Relaxed structures from a DFT study of an O vacancy near the interface of amorphous Al2O3 on amorphous InGaZn4O7

They can include metastable forms and reference structures, such as a clean host or a free molecule. Learned potentials proposed many of the starting structures, and made any amorphous part.

A periodic cell (Al104Ga22In22O309Zn88, charge +1, net moment 1 μB), relaxed in HSE06:
545
Lattice="11 11 0 -11 11 0 0 0 25.5228" pbc="T T T"
Al -7.375 12.343 0.037
Al 3.621 12.35 0.002
Zn 3.567 15.386 0.035
O -5.384 14.807 0.1
O 5.494 14.852 0.149
Zn 0.559 1.35 0.191
O -2.41 7.768 0.173
Zn 0.574 12.321 0.217
O -2.419 18.747 0.157
Al -0.287 4.593 0.327
Zn 2.298 6.93 0.302
Zn -0.447 7.901 0.446
Zn -5.906 8.642 0.371
Zn 5.129 8.612 0.353
Zn 2.232 18.023 0.407
Zn -0.472 18.924 0.423
Ga -4.369 11.49 0.528
Ga 6.647 11.475 0.493
Al -0.208 15.539 0.472
O -3.992 9.725 0.574
O 6.997 9.7 0.553
In -3.349 16.809 0.608
In -3.394 5.833 0.669
O 3.235 8.819 0.732
O -7.796 8.862 0.764
O 3.058 5.595 1.389
O -4.976 7.206 1.408
O 6.074 7.165 1.4
Zn 8.624 13.28 1.412
O 3.003 16.625 1.397
Zn -2.339 13.228 1.493
O 3.964 12.844 1.667
O -7.014 12.861 1.689
O -0.558 1.563 1.825
O -0.514 12.532 1.859
O -3.221 3.969 2.049
O 0.906 18.584 2.04
O -0.102 4.489 2.106
O 0.892 7.589 2.092
In -3.232 8.449 2.111
In 7.77 8.438 2.103
O -4.111 12.348 2.13
O 6.872 12.346 2.095
O -3.142 14.954 2.079
In -5.236 14.194 2.25
O 0.007 15.445 2.2
In 5.729 14.184 2.252
Zn -6.513 6.519 2.369
Zn 4.505 6.519 2.36
Zn 1.414 5.697 2.545
O -2.35 6.57 2.538
Zn -8.616 8.921 2.624
Zn 2.4 8.885 2.583
Zn 1.449 16.725 2.645
O -2.21 17.634 2.623
Zn -0.209 10.852 2.831
Zn 10.749 10.91 2.811
O 1.731 10.673 2.935
O -1.447 20.383 2.912
O -1.441 9.348 2.951
O -9.3 10.697 3.014
Ga 3.086 11.938 3.034
Ga -7.928 11.965 3.046
Zn 0.356 2.804 3.144
Zn 0.377 13.733 3.238
O -6.085 15.87 3.286
O 4.879 15.867 3.292
Zn -0.528 18.678 3.502
In -2.045 4.816 3.63
Zn -0.468 7.696 3.55
O -7.195 7.906 3.611
O 3.821 7.9 3.603
O -4.027 9.576 3.631
O 6.97 9.566 3.621
In -2.031 15.824 3.68
O 2.198 2.455 3.785
O -6.586 11.012 3.842
O 4.432 11.004 3.842
O 2.227 13.412 3.826
Zn -4.686 11.641 3.878
Zn 6.328 11.637 3.853
O 1.991 5.457 4.428
Zn -5.694 8.929 4.437
Zn 5.298 8.945 4.437
O -5.442 13.549 4.356
O 5.556 13.544 4.357
O 2.01 16.449 4.491
In 3.475 3.853 4.611
Ga -2.348 10 4.589
Ga 8.65 9.996 4.571
In 3.484 14.828 4.65
O -0.772 3.396 4.674
O -0.774 14.365 4.723
Zn -5.228 5.707 4.82
O -0.708 11.149 4.793
O 10.278 11.147 4.791
Zn -5.235 16.717 4.833
O 0.922 19.35 4.822
O 0.934 8.369 4.881
O -1.019 6.295 5.011
Zn 2.626 7.316 5.068
O -0.999 17.254 5.077
Zn 2.628 18.318 5.088
O -3.404 5.013 5.274
Zn -10.023 10.285 5.28
O -3.413 16.02 5.289
Zn 0.951 10.284 5.378
O -3.31 11.417 5.356
O 7.678 11.404 5.351
O -4.65 7.359 5.553
O 6.348 7.366 5.564
In 0.415 4.825 5.719
Zn -6.74 11.456 5.729
Zn 4.267 11.471 5.722
O -2.055 19.591 5.724
O -2.067 8.612 5.764
In 0.422 15.808 5.769
Ga -2.875 6.854 5.898
Zn 9.425 12.526 5.942
Zn -1.569 12.554 5.932
Ga -2.879 17.855 5.914
O -6.35 15.64 6.079
O 4.673 15.636 6.089
O -5.895 9.736 6.192
O 5.085 9.736 6.202
O -8.588 11.222 6.212
O 2.426 11.224 6.229
In -4.55 14.215 6.188
In 6.464 14.217 6.187
In -0.267 7.897 6.606
In -0.254 18.889 6.574
O 1.815 3.585 6.683
O 1.84 14.578 6.7
O 3.25 7.726 6.848
Zn -4.357 10.807 6.912
Zn 6.634 10.802 6.91
O 3.251 18.738 6.859
Zn 1.528 1.667 7.032
O -5.625 12.453 7.016
O 5.379 12.458 7.02
Zn 1.543 12.662 7.064
O -2.811 13.448 7.149
O 8.197 13.446 7.147
Zn -5.662 8.134 7.235
Zn 5.336 8.124 7.23
O 0.575 6.141 7.424
O 0.724 9.49 7.435
O 0.721 20.479 7.417
Zn -8.225 9.59 7.456
Zn 2.808 9.584 7.452
O 0.586 17.152 7.45
O -0.289 1.469 7.6
O -0.286 12.472 7.599
O -2.247 6.91 7.719
O -2.255 17.921 7.729
Zn 4.691 5.116 7.97
Zn 4.702 16.116 7.976
Zn 2.338 6.784 8.24
O -4.739 15.042 8.192
O 6.272 15.042 8.196
Zn 2.345 17.787 8.251
O -4.225 9.647 8.449
Ga 1.975 3.839 8.535
O -5.387 6.759 8.54
O 5.607 6.754 8.54
O 6.774 9.65 8.45
Zn -1.288 2.855 8.556
Zn -6.759 12.184 8.576
Zn 4.25 12.188 8.584
Zn -1.289 13.856 8.552
Ga 1.989 14.839 8.555
Zn 0.043 21.818 8.636
Zn 0.043 10.83 8.651
Zn -3.679 5.629 8.842
Zn -3.996 13.368 8.807
Zn 7.003 13.368 8.812
Zn -3.682 16.627 8.841
O -7.157 10.302 8.925
O 3.849 10.306 8.936
O -8.429 13.129 8.912
O 2.574 13.122 8.918
Zn -0.738 5.713 8.967
Zn -0.734 16.72 8.978
O 3.126 5.123 9.123
In -2.663 8.513 9.137
In 8.335 8.516 9.139
O 3.14 16.126 9.13
O -2.198 15.468 9.342
O 0.407 4.009 9.439
O -2.201 4.468 9.351
O 0.413 15.008 9.443
O -1.485 10.123 9.703
O 9.515 10.124 9.699
O 2.347 7.755 9.85
O -5.311 12.406 9.931
O 5.69 12.413 9.944
O 2.356 18.745 9.866
Zn -5.29 10.24 10.091
Zn 5.708 10.245 10.093
O -2.429 13.04 10.082
O 8.569 13.046 10.084
O -9.823 10.959 10.243
O -0.542 7.129 10.269
O 1.177 10.961 10.255
O -0.538 18.129 10.288
O -3.451 7.093 10.414
Zn -5.46 7.278 10.405
Zn 5.537 7.284 10.4
O -3.455 18.093 10.414
In -8.144 9.614 10.693
In 2.855 9.617 10.699
Ga -2.426 11.37 10.827
Ga 8.574 11.373 10.821
In -8.861 12.691 10.982
In 2.144 12.69 10.99
Ga -2.574 3.682 11.117
Ga 1.094 7.271 11.069
Ga -2.566 14.677 11.109
Ga 1.1 18.263 11.084
Zn 3.474 5.11 11.229
O -6.232 8.844 11.243
O 4.766 8.846 11.245
Zn 3.479 16.106 11.239
Zn 0.411 4.405 11.403
Zn -0.208 9.97 11.406
O -3.815 10.382 11.369
O 7.184 10.391 11.369
Ga -5.591 13.472 11.388
Ga 5.403 13.477 11.405
O -4.386 14.891 11.35
O 6.608 14.895 11.371
Zn 0.416 15.395 11.408
Zn -0.205 20.976 11.4
O -7.288 14.189 11.536
O 3.702 14.185 11.518
Zn -2.009 6.955 11.732
Zn -2.011 17.965 11.733
O -7.526 11.318 11.818
O 3.475 11.317 11.832
O -1.395 15.933 11.847
O -1.398 4.938 11.856
O 4.946 6.15 11.945
O -6.049 6.145 11.952
O 1.712 5.782 12.057
O 1.203 8.815 12.058
O 1.716 16.769 12.069
O 1.204 19.818 12.056
O 0.729 2.656 12.163
O -1.206 11.419 12.183
O 9.797 11.428 12.172
O 0.728 13.645 12.167
O -1.587 8.643 12.664
O -1.597 19.656 12.67
Zn -4.532 5.297 12.794
Zn -4.524 16.304 12.762
O -2.544 2.636 12.897
O -2.538 13.635 12.89
Zn -6.273 7.851 12.982
Zn 4.729 7.857 12.981
Zn -3.248 9.576 13.026
Zn 7.75 9.604 13.031
Ga -0.816 1.977 13.127
O -5.375 12.622 13.121
O 5.619 12.638 13.145
Ga -0.812 12.968 13.13
Al -6.89 11.536 13.417
Al 4.103 11.551 13.43
O -3.005 6.235 13.629
O -2.997 17.243 13.605
Zn 0.028 8.594 13.712
Zn 0.025 19.586 13.699
Zn -1.333 5.295 13.81
Zn -1.324 16.293 13.794
O 3.01 7.554 13.895
O 3.009 18.532 13.897
Al 2.012 6.09 14.035
Zn -6.719 14.27 14.017
O -4.669 8.322 14.111
O 6.338 8.34 14.108
Ga -3.903 13.422 14.092
Ga 7.105 13.427 14.119
Zn 4.291 14.263 14.105
Al 2.005 17.074 14.053
Zn 1.556 2.695 14.157
O 2.711 4.447 14.239
Zn 1.548 13.698 14.175
O 0.229 17.676 14.246
O 0.237 6.68 14.259
O -6.78 9.988 14.336
O 4.218 10.004 14.348
O -7.819 12.667 14.282
O 3.169 12.673 14.3
O -4.838 15.068 14.31
O 2.695 15.425 14.277
O 0.184 1.254 14.431
O -0.465 3.742 14.398
O -0.448 14.739 14.383
O 6.165 15.067 14.358
O 0.174 12.265 14.459
O -3.789 10.624 14.609
O 7.202 10.658 14.617
Al -8.146 8.925 14.95
O 1.234 9.654 14.871
O 1.237 20.633 14.855
Al -3.444 7.315 14.981
Al 2.849 8.941 14.959
Al -3.425 18.33 14.952
Al -5.215 9.757 15.249
Al 5.779 9.784 15.247
Al -10.639 11.006 15.564
Al 0.362 11.025 15.602
O -3.25 12.881 15.748
O 7.797 12.902 15.77
O -1.986 7.835 15.864
O -1.973 18.839 15.855
O 4.349 5.704 16
O 1.848 6.032 16.02
O -1.295 10.43 15.975
O 9.707 10.427 15.962
Al -2.883 11.182 15.974
Al 8.126 11.196 15.983
Al -5.133 15.765 16.023
O 4.327 16.693 16.027
O 1.814 17.022 16.026
Al -0.248 3.779 16.114
Al 2.971 4.431 16.142
Al 0.207 6.712 16.08
O -6.437 14.248 16.131
Al -0.281 14.77 16.103
Al 5.878 15.782 16.072
Al 0.176 17.709 16.067
O -4.206 6.381 16.24
O 4.556 14.256 16.188
Al 2.935 15.439 16.184
O -4.141 17.355 16.22
O 1.486 3.268 16.263
O 1.443 14.286 16.358
O -5.689 11.158 16.547
O -0.95 16.421 16.535
O -0.893 5.427 16.594
O -7.823 8.42 16.597
O 3.166 8.425 16.604
O 5.289 11.191 16.576
O -4.646 8.908 16.706
O 6.332 8.923 16.69
O -3.611 4.168 16.988
Al -1.284 8.97 16.976
O -3.664 15.142 16.952
Al -1.276 19.975 16.976
O 0.316 8.198 17.084
O -10.107 11.543 17.069
O 0.866 11.574 17.115
Al -6.194 12.78 17.074
O 0.318 19.188 17.082
Al 4.793 12.804 17.151
O -1.223 13.854 17.205
O -1.156 2.879 17.251
Al 3.463 6.507 17.373
Al -2.561 16.438 17.406
Al 3.499 17.517 17.405
Al 1.6 2.006 17.527
Al -2.453 5.376 17.543
Al -3.11 13.526 17.496
Al 7.952 13.545 17.523
Al 1.534 13.039 17.646
O -3.28 11.041 17.726
O 7.724 11.03 17.724
Al -4.581 7.463 17.794
Al 6.371 7.504 17.777
Al 1.907 8.662 17.845
Al 1.912 19.665 17.828
O 3.079 4.728 17.927
O -7.732 12.536 17.927
Al -4.937 10.251 17.97
Al 6.064 10.279 17.972
O 3.229 12.588 18.005
O 3.064 15.739 17.963
O -4.878 13.325 18.182
O 6.154 13.355 18.215
O -5.98 6.568 18.444
O 4.98 6.61 18.412
O -3.251 17.661 18.51
O -3.222 6.605 18.573
O 2.384 7.192 18.622
O 2.427 18.224 18.642
O -1.53 9.454 18.676
O -1.518 20.461 18.67
O -8.799 10.045 18.843
O 2.208 10.047 18.849
O 1.087 2.946 18.923
Al -0.922 14.114 19.018
O -1.875 15.63 19.005
Al -0.807 3.083 19.105
O -1.821 4.59 19.095
O -5.017 8.83 19.084
O 5.973 8.854 19.068
O -2.277 12.934 19.107
O 8.772 12.92 19.096
O 0.901 13.903 19.075
Al -2.088 11.16 19.229
Al 8.932 11.16 19.234
Al -7.688 11.354 19.244
O -5.932 11.129 19.32
O 5.077 11.163 19.329
Al 3.318 11.349 19.264
Al 2.502 4.179 19.469
Al 2.658 15.316 19.577
Al -5.301 14.103 19.687
Al 5.773 14.11 19.738
Al 5.164 5.945 20.035
O -4.588 15.704 19.958
Al -2.868 16.701 20.014
O -4.524 4.706 20.073
O 1.142 5.284 20.076
Al -5.766 5.961 20.084
Al -1.003 8.519 20.063
O -7.081 14.092 20.1
O 3.979 14.135 20.124
O 1.182 16.322 20.054
Al -1.011 19.549 20.078
Al -2.798 5.632 20.154
O 0.724 8.436 20.165
O -0.339 11.301 20.246
O 0.718 19.429 20.161
Al 2.028 6.951 20.331
O 10.673 11.276 20.259
Al 2.012 18.033 20.345
Al -9.829 10.169 20.423
Al 1.168 10.168 20.422
O -1.706 18.043 20.434
O -1.663 7.009 20.466
O 3.571 5.57 20.63
Al 5.047 8.647 20.557
Al -5.956 8.66 20.576
O -3.254 10.826 20.56
O 7.754 10.821 20.551
O 3.617 16.588 20.653
O -8.555 11.434 20.787
Al -4.912 11.359 20.836
O 2.441 11.429 20.803
O -0.464 3.036 20.947
Al 6.107 11.354 20.862
O -7.682 8.343 20.996
O 3.324 8.323 20.961
O -5.094 13.082 21.123
O -5.141 7.18 21.209
O 5.865 7.152 21.154
O 5.912 13.077 21.164
O -0.749 14.146 21.154
Al 0.594 4.35 21.43
Al 0.649 15.332 21.35
O -1.489 9.2 21.641
O 5.295 9.993 21.647
O -1.465 20.233 21.648
Al -0.252 1.436 21.673
O -5.687 10.002 21.664
Al -0.267 12.395 21.674
Al -6.744 13.631 21.844
O -2.65 16.447 21.825
Al 4.273 13.642 21.861
O -2.61 5.554 22.028
O 2.218 14.755 22.008
O 2.222 3.753 22.053
O 1.851 6.632 22.129
O 1.853 17.641 22.138
Al -1.965 7.3 22.191
Al -2.621 10.465 22.224
Al 8.41 10.508 22.218
Al -1.972 18.182 22.177
O -10.046 10.082 22.352
O 0.904 10.149 22.367
Al -1.823 15.086 22.437
Al 3.312 5.324 22.499
O -1.753 12.098 22.54
O 9.238 12.139 22.532
Al 3.293 16.349 22.526
Al -8.651 11.324 22.578
Al 2.343 11.339 22.594
Al 3.002 8.053 22.727
Al -8.022 8.063 22.769
O -7.031 12.138 22.765
O 3.943 12.174 22.796
O -6.211 15.065 22.802
O 4.704 15.085 22.848
O 1.076 1.627 22.929
O 1.05 12.68 22.885
O -0.186 15.804 22.871
O -0.192 4.819 22.96
O -3.356 7.938 23.017
O 7.665 7.857 22.994
O -4.152 11.325 23.024
O 6.834 11.332 22.977
O 4.235 6.814 23.142
Al -5.017 7.223 23.099
Al 5.994 7.191 23.051
O -6.786 6.821 23.184
O -0.555 18.475 23.207
Al -2.026 4.586 23.341
O -0.549 7.505 23.256
Al -0.405 20.298 23.321
Al -0.389 9.318 23.379
O 3.264 9.836 23.445
Al -5.926 10.568 23.388
Al 5.076 10.553 23.373
O -3.221 14.347 23.357
O 7.564 14.388 23.406
O -7.749 9.831 23.487
Al 7.896 12.664 23.547
Al 0.83 6.362 23.635
Al -3.048 12.594 23.616
Al 0.795 17.339 23.637
Al 1.671 3.271 23.778
Al 1.597 14.288 23.756
O 8.942 9.933 23.879
O -2.038 9.955 23.898
Al -4.83 15.192 23.946
O 5.784 8.848 24.05
Al 6.053 15.221 24.013
O 2.32 5.095 24.082
O -5.242 8.866 24.086
O 2.22 16.075 24.074
O -4.456 5.881 24.228
O 1.953 7.868 24.187
O -4.436 16.861 24.186
O 1.919 18.832 24.239
Al 7.702 8.857 24.523
Al -3.29 8.888 24.564
O -7.956 13.734 24.754
O 2.916 13.746 24.804
Al -8.892 9.578 24.993
Al 2.136 9.553 24.976
O 0.288 20.527 25.04
O 0.415 3.173 25.091
O -1.901 4.751 25.118
O 0.313 9.527 25.077
O -5.952 11.396 25.088
O 5.051 11.401 25.063
O 0.258 14.153 25.056
O -2.978 12.468 25.326
O 8.011 12.462 25.266
O 0.375 6.157 25.404
O 2.178 11.319 25.401
O 0.169 17.09 25.362
Zn 3.671 4.378 25.52
O -8.83 11.327 25.481
